Relaxed point defects in BaSnO3 (P63/mmc)

Each is one defect in a periodic cell, named by the atoms that it adds and removes. Nearby atoms may have rearranged, and its site needn't be the most stable one. Unless it was free, the lattice is the bulk crystal's, which may come from another functional.

Sn in place of one O atom (Ba18O53Sn19, charge +2), loosely relaxed in r2SCAN:
90
Lattice="8.8591 5.1148 0 0 10.2296 0 0 0 14.5832" pbc="T T T"
Ba 2.952 8.38 0.811
O 1.443 1.109 0.88
O 4.476 11.365 0.872
O 4.419 6.043 1.092
O 1.501 6.057 1.093
O 7.403 6.087 1.182
O 7.375 11.179 1.186
O 0.073 8.734 1.297
O 5.801 8.736 1.3
Ba 0.025 3.461 1.38
Ba 5.892 3.465 1.382
O 2.943 3.584 1.422
Sn 2.959 11.882 2.102
Sn 0.054 6.938 2.187
Sn 5.856 6.937 2.189
O 1.609 2.146 3.645
Ba 2.958 5.186 3.643
Ba 8.617 5.244 3.644
O 0.155 5.418 3.645
O 5.766 5.407 3.645
O 7.166 7.705 3.644
O 1.521 7.816 3.644
O 4.385 7.788 3.648
Ba 6.161 10.355 3.647
O 4.311 12.384 3.644
O 7.603 12.811 3.645
Sn 2.97 9.368 3.653
Sn 0.055 6.939 5.104
Sn 5.858 6.937 5.102
Sn 2.96 11.881 5.187
Ba 0.024 3.461 5.91
Ba 5.894 3.465 5.907
O 2.947 3.585 5.866
O 0.079 8.737 5.99
O 5.805 8.736 5.99
O 7.405 6.086 6.106
O 7.377 11.182 6.107
O 4.422 6.043 6.2
O 1.504 6.056 6.193
O 1.445 1.113 6.413
O 4.478 11.363 6.416
Ba 2.954 8.379 6.481
Sn 2.957 5.049 7.301
Sn 8.836 5.155 7.326
Sn 5.932 10.269 7.326
O 7.409 9.28 8.338
O 7.343 14.417 8.338
O 1.487 4.139 8.388
O 4.408 4.119 8.394
O 1.425 9.283 8.494
O 4.468 9.305 8.497
O 2.964 6.654 8.606
O 8.753 6.656 8.677
O 6.04 11.77 8.676
Ba 5.922 6.776 8.81
Ba 2.951 11.888 8.822
Ba 8.846 11.888 8.811
Sn 8.846 8.488 9.523
Sn 5.92 13.6 9.523
Sn 2.952 8.469 9.574
O 1.357 2.632 10.936
O 0.004 4.968 10.936
Ba 2.955 5.041 10.937
O 5.887 4.966 10.936
O 1.584 7.688 10.936
O 4.33 7.706 10.936
O 7.452 7.791 10.937
O 2.941 10.063 10.936
Ba 5.916 10.18 10.937
O 4.557 12.844 10.936
O 7.322 12.92 10.936
Ba 8.847 15.295 10.936
Sn 2.953 8.47 12.297
Sn 8.846 8.488 12.349
Sn 5.92 13.6 12.348
Ba 5.922 6.776 13.062
Ba 2.951 11.889 13.05
Ba 8.845 11.888 13.061
O 8.756 6.657 13.198
O 6.042 11.771 13.199
O 2.966 6.655 13.267
O 1.425 9.283 13.379
O 4.467 9.307 13.377
O 1.487 4.14 13.483
O 4.409 4.121 13.481
O 7.409 9.279 13.536
O 7.343 14.42 13.532
Sn 8.834 5.155 14.547
Sn 5.932 10.269 14.548
Sn 2.956 5.05 14.572

Sn in place of one O atom (Ba18O53Sn19, charge +4), loosely relaxed in r2SCAN:
90
Lattice="8.8591 5.1148 0 0 10.2296 0 0 0 14.5832" pbc="T T T"
Sn -0.001 0.005 0.004
Ba 2.984 8.391 0.799
O 5.791 8.501 1.084
O 8.715 13.608 1.073
O 2.804 3.457 1.176
O 4.38 5.895 1.212
O 1.538 6.044 1.152
O 7.442 5.978 1.241
Ba 5.908 3.419 1.329
Ba 8.808 8.55 1.347
O 7.358 10.946 1.274
O 4.442 10.993 1.265
O 1.519 10.75 1.371
Sn 2.922 1.751 2.125
Sn 0.003 6.844 2.174
Sn 5.869 6.839 2.179
O 1.588 2.219 3.643
Ba 2.944 5.131 3.644
Ba 8.588 5.167 3.648
O 0.178 5.374 3.647
O 5.771 5.358 3.647
O 4.343 7.747 3.638
O 7.102 7.701 3.642
O 1.452 7.834 3.638
Sn 2.927 9.185 3.641
Ba 6.115 10.315 3.649
O 4.238 12.505 3.642
O 7.585 12.747 3.642
Sn 0.004 6.848 5.112
Sn 5.87 6.845 5.109
Sn 2.923 1.758 5.163
Ba 8.81 8.553 5.946
O 1.52 10.767 5.931
Ba 5.909 3.424 5.962
O 4.446 11.018 6.035
O 7.362 10.955 6.023
O 2.802 3.474 6.096
O 4.382 5.907 6.082
O 7.443 5.994 6.055
O 1.538 6.059 6.141
O 5.786 8.521 6.183
O 8.716 13.626 6.195
Ba 2.983 8.399 6.491
Sn 2.946 5.107 7.325
Sn 8.858 5.124 7.286
Sn 5.915 10.245 7.3
O 0.157 1.758 8.333
O 4.402 4.207 8.42
O 5.989 11.972 8.384
O 1.48 4.382 8.512
O 7.388 4.415 8.516
O 3.059 6.807 8.515
O 1.443 9.352 8.477
O 7.346 9.356 8.463
O 4.424 9.49 8.51
Ba 5.936 6.83 8.82
Ba 8.847 11.937 8.816
Ba 2.973 1.737 8.853
Sn 0.015 3.416 9.522
Sn 5.918 3.432 9.524
Sn 2.962 8.557 9.578
O 1.387 2.653 10.937
O 5.838 4.989 10.934
Ba 2.956 5.126 10.936
Ba 8.853 5.121 10.936
O 1.616 7.717 10.937
O 7.554 7.665 10.938
O 4.358 7.814 10.936
O 2.898 10.135 10.935
O 8.803 10.087 10.934
Ba 5.941 10.248 10.936
O 4.585 12.813 10.937
O 7.287 12.894 10.938
Sn 5.919 3.432 12.349
Sn 2.962 8.558 12.295
Sn 0.015 3.416 12.351
Ba 2.973 1.738 13.018
Ba 5.936 6.83 13.053
Ba 8.847 11.938 13.056
O 4.403 4.214 13.446
O 1.482 4.385 13.353
O 7.389 4.42 13.351
O 3.057 6.808 13.358
O 1.446 9.359 13.394
O 7.349 9.367 13.405
O 4.425 9.494 13.359
O 5.983 11.978 13.5
O 0.158 1.764 13.552
Sn 2.946 5.103 14.546
Sn 5.915 10.242 14.573

Sn in place of one O atom (Ba18O53Sn19, charge -2), loosely relaxed in r2SCAN:
90
Lattice="8.8591 5.1148 0 0 10.2296 0 0 0 14.5832" pbc="T T T"
Sn 0.033 0.04 0.032
Sn 5.883 10.23 0.01
Sn 2.171 2.969 0.365
O 5.848 8.391 1.033
O 8.514 13.59 1.008
O 1.443 6.15 1.178
O 4.423 5.771 1.342
O 7.449 5.978 1.268
O 7.257 11.026 1.327
O 4.517 10.772 1.395
Ba 5.823 13.576 1.431
Ba 2.992 8.433 1.528
O 1.389 10.474 1.531
Ba 8.444 8.697 1.815
Sn 8.803 12.025 2.228
Sn 5.874 6.757 2.261
Sn 2.892 11.731 2.316
Ba 2.878 5.082 3.588
O 4.285 2.49 3.715
Ba 8.787 5.127 3.685
O 0.015 5.29 3.743
O 4.502 7.55 3.659
O 7.19 7.617 3.734
O 1.309 7.668 3.665
Ba 5.841 10.298 3.72
O 7.443 12.709 3.671
O 1.469 2.358 3.828
O 5.933 5.234 3.751
O 3.017 10.313 3.844
Sn 2.934 1.732 5.125
Sn 5.869 6.84 5.108
Sn 8.842 11.982 5.085
Ba 5.892 3.444 5.824
Ba 2.925 8.521 5.852
Ba 8.852 8.55 5.901
O 2.87 3.56 5.984
O 5.789 8.66 6.005
O 8.796 13.794 5.981
O 4.391 5.999 6.16
O 1.476 6.092 6.225
O 7.36 11.121 6.169
O 1.523 0.889 6.312
O 7.399 6.117 6.26
O 4.458 11.249 6.276
Sn 2.949 5.092 7.281
Sn 0.012 10.213 7.322
Sn 5.917 10.211 7.312
O 4.445 4.095 8.313
O 1.505 4.165 8.416
O 1.452 9.159 8.359
O 7.378 9.185 8.351
O 4.461 9.311 8.433
O 7.429 14.371 8.364
O 3.042 6.658 8.562
O 6.027 11.753 8.629
O 0.068 1.532 8.662
Ba 5.945 6.788 8.749
Ba 2.97 11.885 8.679
Ba 0.024 6.762 8.772
Sn 2.966 8.441 9.488
Sn 5.961 13.598 9.468
Sn 0.016 3.362 9.57
O 6.002 4.999 10.749
O 4.61 2.669 10.844
Ba 3.024 5.109 10.838
O 2.897 10.033 10.759
O 8.78 10.105 10.794
O 4.347 7.734 10.926
Ba 6.067 10.153 10.918
O 1.434 2.687 10.968
Ba 8.856 5.129 10.999
O 1.643 7.667 10.971
O 7.55 7.763 10.992
O 7.301 12.873 10.962
Sn 5.95 3.517 12.315
Sn 2.987 8.519 12.33
Sn 0.179 3.496 12.484
Ba 3.237 11.728 12.559
O 1.519 4.979 12.911
O 4.526 4.656 13.109
Ba 6.027 6.906 13.116
O 4.58 9.513 13.171
Ba 8.789 12.066 13.177
O 7.435 4.395 13.328
O 8.734 6.72 13.264
O 1.489 9.452 13.34
O 7.449 9.52 13.429
O 5.878 12.046 13.498
O 3.23 7.124 13.701
Sn 2.994 5.307 14.454

Sn in place of one O atom (Ba18O53Sn19, charge +3, atomic moments summing to 0.7 μB), loosely relaxed in r2SCAN:
90
Lattice="8.8591 5.1148 0 0 10.2296 0 0 0 14.5832" pbc="T T T"
Ba 2.951 8.408 0.79
O 1.483 0.958 1.023
O 4.447 11.232 1.012
O 4.416 6.044 1.097
O 1.507 6.067 1.097
O 7.418 6.056 1.189
O 7.366 11.139 1.194
O 0.041 8.688 1.268
O 5.823 8.693 1.275
Ba 5.919 3.456 1.359
O 2.934 3.612 1.391
Ba 8.855 8.57 1.357
Sn 2.958 1.753 2.109
Sn 0.04 6.909 2.184
Sn 5.87 6.907 2.185
O 1.623 2.138 3.645
Ba 2.958 5.208 3.644
Ba 8.615 5.22 3.643
O 0.151 5.395 3.645
O 5.774 5.383 3.645
O 4.393 7.74 3.646
O 7.164 7.686 3.644
O 1.514 7.775 3.643
Sn 2.974 9.227 3.64
Ba 6.162 10.336 3.645
O 4.294 12.38 3.644
O 7.603 12.79 3.645
Sn 0.041 6.909 5.105
Sn 5.871 6.907 5.105
Sn 2.959 1.753 5.18
Ba 5.92 3.456 5.932
O 2.937 3.613 5.898
Ba 8.856 8.57 5.934
O 0.046 8.69 6.018
O 5.826 8.693 6.015
O 7.42 6.055 6.099
O 7.368 11.141 6.098
O 4.418 6.045 6.195
O 1.509 6.067 6.19
O 1.485 0.962 6.271
O 4.448 11.23 6.276
Ba 2.953 8.406 6.505
Sn 2.955 5.087 7.314
Sn 8.843 5.143 7.317
Sn 5.925 10.258 7.317
O 4.405 4.145 8.393
O 1.488 4.172 8.394
O 7.4 9.31 8.372
O 7.351 14.453 8.373
O 1.43 9.31 8.499
O 4.463 9.336 8.5
O 2.967 6.701 8.593
O 8.819 6.708 8.594
O 5.983 11.822 8.594
Ba 5.926 6.795 8.808
Ba 2.952 11.904 8.826
Ba 8.84 11.908 8.809
Sn 8.857 8.502 9.526
Sn 5.91 13.617 9.526
Sn 2.953 8.494 9.587
O 1.367 2.639 10.937
O 0.002 4.975 10.937
O 5.883 4.974 10.937
Ba 2.953 5.066 10.937
O 1.578 7.708 10.937
O 4.338 7.727 10.937
O 7.478 7.766 10.937
O 2.942 10.092 10.937
Ba 5.918 10.21 10.937
O 4.549 12.85 10.937
O 7.297 12.898 10.937
Ba 8.844 15.324 10.937
Sn 2.953 8.494 12.287
Sn 8.856 8.503 12.348
Sn 5.909 13.617 12.348
Ba 2.952 11.904 13.047
Ba 5.926 6.795 13.064
Ba 8.839 11.908 13.063
O 2.968 6.703 13.281
O 8.821 6.709 13.282
O 5.984 11.823 13.28
O 1.43 9.31 13.375
O 4.461 9.337 13.374
O 4.405 4.145 13.481
O 1.488 4.173 13.479
O 7.399 9.309 13.503
O 7.351 14.456 13.498
Sn 2.955 5.088 14.559
Sn 8.843 5.143 14.556
Sn 5.924 10.258 14.557

Sn in place of one O atom (Ba18O53Sn19, charge -1, atomic moments summing to 0.6 μB), loosely relaxed in r2SCAN:
90
Lattice="8.8591 5.1148 0 0 10.2296 0 0 0 14.5832" pbc="T T T"
Sn 0.034 0.038 0.03
Sn 5.882 10.236 0
Sn 2.245 2.964 0.42
O 5.876 8.396 1.025
O 8.585 13.551 0.982
O 1.457 6.049 1.204
O 4.431 5.793 1.319
O 7.446 5.941 1.275
O 7.271 11 1.317
O 4.513 10.773 1.383
Ba 2.981 8.438 1.529
O 1.392 10.51 1.526
Ba 5.876 13.592 1.469
Ba 8.474 8.663 1.768
Sn 8.818 11.991 2.223
Sn 5.88 6.763 2.257
Sn 2.932 11.704 2.373
Ba 2.911 5.102 3.631
O 1.321 7.648 3.648
Ba 8.799 5.121 3.698
O 5.929 5.238 3.744
O 0.009 5.274 3.724
O 4.511 7.557 3.653
O 7.203 7.621 3.704
Ba 5.865 10.286 3.728
O 4.315 12.688 3.745
O 7.461 12.713 3.653
O 1.505 2.369 3.81
O 3.02 10.296 3.87
Sn 5.879 6.845 5.1
Sn 8.847 11.975 5.075
Sn 2.943 1.732 5.154
Ba 5.901 3.441 5.84
Ba 2.933 8.517 5.871
Ba 8.855 8.55 5.884
O 2.894 3.561 5.994
O 5.808 8.66 5.999
O 8.815 13.778 5.991
O 4.4 6.01 6.166
O 1.49 6.077 6.194
O 7.405 6.104 6.234
O 7.363 11.125 6.164
O 1.512 0.897 6.307
O 4.457 11.238 6.292
Sn 2.953 5.1 7.284
Sn 0.006 10.213 7.318
Sn 5.917 10.213 7.31
O 4.436 4.118 8.341
O 7.368 9.19 8.344
O 1.498 4.172 8.398
O 1.445 9.189 8.386
O 4.46 9.303 8.432
O 7.418 14.381 8.371
O 0.043 1.534 8.647
O 3.012 6.671 8.564
O 6.019 11.763 8.623
Ba 5.931 6.784 8.742
Ba 2.967 11.893 8.678
Ba 0.018 6.776 8.751
Sn 0.009 3.364 9.528
Sn 2.963 8.454 9.492
Sn 5.952 13.6 9.479
O 5.986 4.997 10.776
Ba 3.001 5.115 10.843
O 2.915 10.056 10.774
O 8.776 10.105 10.775
O 1.409 2.68 10.943
O 4.605 2.659 10.859
O 4.335 7.741 10.934
Ba 6.036 10.165 10.9
Ba 8.844 5.135 10.985
O 1.635 7.692 10.975
O 7.537 7.766 10.977
O 7.296 12.873 10.971
Sn 5.949 3.51 12.325
Sn 2.979 8.547 12.327
Sn 0.101 3.504 12.403
Ba 3.176 11.772 12.564
O 1.487 4.879 12.96
O 4.488 4.596 13.135
Ba 6.007 6.899 13.11
O 4.553 9.538 13.185
Ba 8.801 12.056 13.151
O 7.432 4.417 13.33
O 8.747 6.791 13.322
O 1.482 9.495 13.325
O 7.417 9.532 13.396
O 5.857 12.064 13.526
O 3.171 7.122 13.677
Sn 2.998 5.326 14.462

Sn in place of one Ba atom (Ba17O54Sn19, charge +2), loosely relaxed in r2SCAN:
90
Lattice="8.8591 5.1148 0 0 10.2296 0 0 0 14.5832" pbc="T T T"
O 1.573 6.303 0.983
O 5.569 8.438 0.985
O 1.725 10.83 0.984
O 2.093 3.532 1.329
O 4.465 5.727 1.274
O 7.929 6.648 1.33
O 7.7 10.276 1.327
O 4.626 11.238 1.265
O 8.636 13.729 1.268
Ba 2.957 8.523 1.4
Ba 5.909 13.636 1.445
Sn 2.866 1.722 2.149
Sn 0.028 6.729 2.148
Sn 5.972 6.89 2.149
Sn 0.003 3.405 2.283
O 1.28 2.326 3.52
O 0.301 5.054 3.511
O 7.285 7.962 3.517
O 4.07 2.666 3.563
O 6.186 5.372 3.555
O 1.293 7.575 3.627
O 4.61 7.561 3.634
O 2.966 10.434 3.623
O 7.472 12.421 3.562
Ba 3.026 5.208 3.674
Ba 0.054 10.12 3.672
Ba 5.793 10.239 3.664
Sn 2.931 1.707 5.057
Sn 0.01 6.792 5.058
Sn 5.929 6.833 5.06
Ba 2.959 8.517 5.912
Ba 0.006 3.406 6.028
O 4.49 5.783 6.038
O 7.505 6.076 6.04
O 7.435 10.916 6.048
O 4.558 11.201 6.034
Ba 5.906 13.633 5.982
O 2.797 3.431 6.074
O 1.577 6.054 6.077
O 5.779 8.543 6.107
O 1.526 10.934 6.086
O 8.687 13.67 6.056
Sn 2.968 5.108 7.288
Sn 5.909 10.244 7.29
Sn 8.852 15.339 7.289
O 0.131 1.701 8.415
O 1.429 4.399 8.438
O 3.119 6.819 8.398
O 1.38 9.255 8.43
O 7.305 9.29 8.439
O 4.36 9.537 8.421
O 4.354 4.151 8.483
O 7.31 4.404 8.473
O 6.054 11.943 8.46
Ba 2.95 1.707 8.778
Ba 0.005 6.82 8.785
Ba 5.912 6.836 8.78
Sn 0.003 3.415 9.522
Sn 2.957 8.528 9.499
Sn 5.91 3.415 9.6
Ba 0.005 0.012 10.92
O 1.408 2.704 10.892
Ba 2.938 5.114 10.926
O 1.67 7.636 10.899
O 7.551 7.659 10.893
O 4.37 7.852 10.898
O 2.833 10.085 10.906
O 8.77 10.095 10.899
Ba 5.917 10.225 10.92
O 5.773 4.962 11.038
O 4.634 12.75 11.031
O 7.32 12.983 11.03
Sn 2.958 8.523 12.348
Sn 0.004 3.409 12.361
Sn 5.911 13.64 12.483
Ba 2.893 1.674 13.034
Ba 0.064 6.779 13.031
Ba 5.916 6.893 13.035
O 0.141 1.589 13.228
O 1.511 4.432 13.231
O 7.221 9.316 13.231
O 3.199 6.755 13.345
O 1.308 9.199 13.346
O 4.367 9.614 13.345
O 4.294 3.948 13.646
O 7.186 4.54 13.644
O 6.251 11.964 13.633
Sn 0.039 0.067 14.576
Sn 2.882 5.11 14.576
Sn 5.951 10.166 14.577

Sn in place of one Ba atom (Ba17O54Sn19, charge +1, atomic moments summing to 0.8 μB), loosely relaxed in r2SCAN:
90
Lattice="8.8591 5.1148 0 0 10.2296 0 0 0 14.5832" pbc="T T T"
O 1.606 6.194 1.108
O 5.648 8.526 1.113
O 1.614 10.859 1.108
O 4.49 5.784 1.205
O 4.567 11.228 1.204
O 8.673 13.686 1.208
O 2.649 3.504 1.26
O 7.616 6.185 1.254
O 7.458 10.775 1.255
Ba 2.955 8.523 1.377
Ba 5.91 13.64 1.39
Sn 2.926 1.713 2.166
Sn 0.011 6.789 2.166
Sn 5.933 6.843 2.166
Sn 0.007 3.41 2.344
O 1.386 2.414 3.534
O 0.173 5.103 3.532
O 7.311 7.827 3.531
O 4.166 2.601 3.633
Ba 3.018 5.172 3.628
O 6.083 5.326 3.633
O 1.313 7.576 3.647
O 4.601 7.577 3.647
Ba 0.021 10.149 3.629
Ba 5.833 10.253 3.631
O 2.958 10.42 3.645
O 7.483 12.533 3.633
Sn 0.004 6.822 5.075
Sn 5.908 6.818 5.074
Sn 2.959 11.932 5.073
Ba 2.957 8.526 5.885
Ba 5.91 13.64 5.891
Ba 0.004 3.41 6.049
O 2.82 3.443 6.07
O 4.447 5.841 6.068
O 1.544 6.021 6.088
O 7.483 6.068 6.071
O 5.828 8.552 6.089
O 7.425 10.949 6.069
O 1.497 10.998 6.086
O 4.533 11.156 6.073
O 8.745 13.691 6.07
Sn 0 0.002 7.286
Sn 2.957 5.109 7.286
Sn 5.914 10.231 7.286
O 0.097 1.689 8.449
O 4.367 4.17 8.443
O 7.342 4.367 8.448
O 3.062 6.802 8.431
O 1.416 9.296 8.43
O 7.329 9.304 8.447
O 4.397 9.475 8.435
O 6.024 11.919 8.447
O 1.447 4.35 8.45
Ba 2.951 1.703 8.796
Ba 0.009 6.815 8.795
Ba 5.909 6.824 8.796
Sn 0.005 3.41 9.549
Sn 2.957 8.524 9.508
Sn 5.91 13.639 9.53
Ba 0 0.006 10.944
O 1.4 2.688 10.925
O 5.82 4.975 10.945
Ba 2.951 5.109 10.941
O 1.644 7.662 10.912
O 7.54 7.676 10.923
O 4.359 7.817 10.913
O 2.866 10.091 10.913
O 8.788 10.095 10.925
Ba 5.913 10.228 10.947
O 4.599 12.779 10.944
O 7.31 12.934 10.943
Sn 2.957 8.524 12.345
Sn 0.003 3.409 12.396
Sn 5.909 13.638 12.376
Ba 2.935 1.701 13.088
Ba 0.014 6.801 13.088
Ba 5.918 6.839 13.089
O 0.131 1.594 13.266
O 1.51 4.423 13.268
O 7.23 9.319 13.271
O 3.14 6.783 13.376
O 1.36 9.232 13.38
O 4.368 9.551 13.38
O 4.344 4.103 13.468
O 7.293 4.418 13.466
O 6.092 11.932 13.463
Sn 0.012 0.032 14.572
Sn 2.923 5.106 14.573
Sn 5.933 10.206 14.572
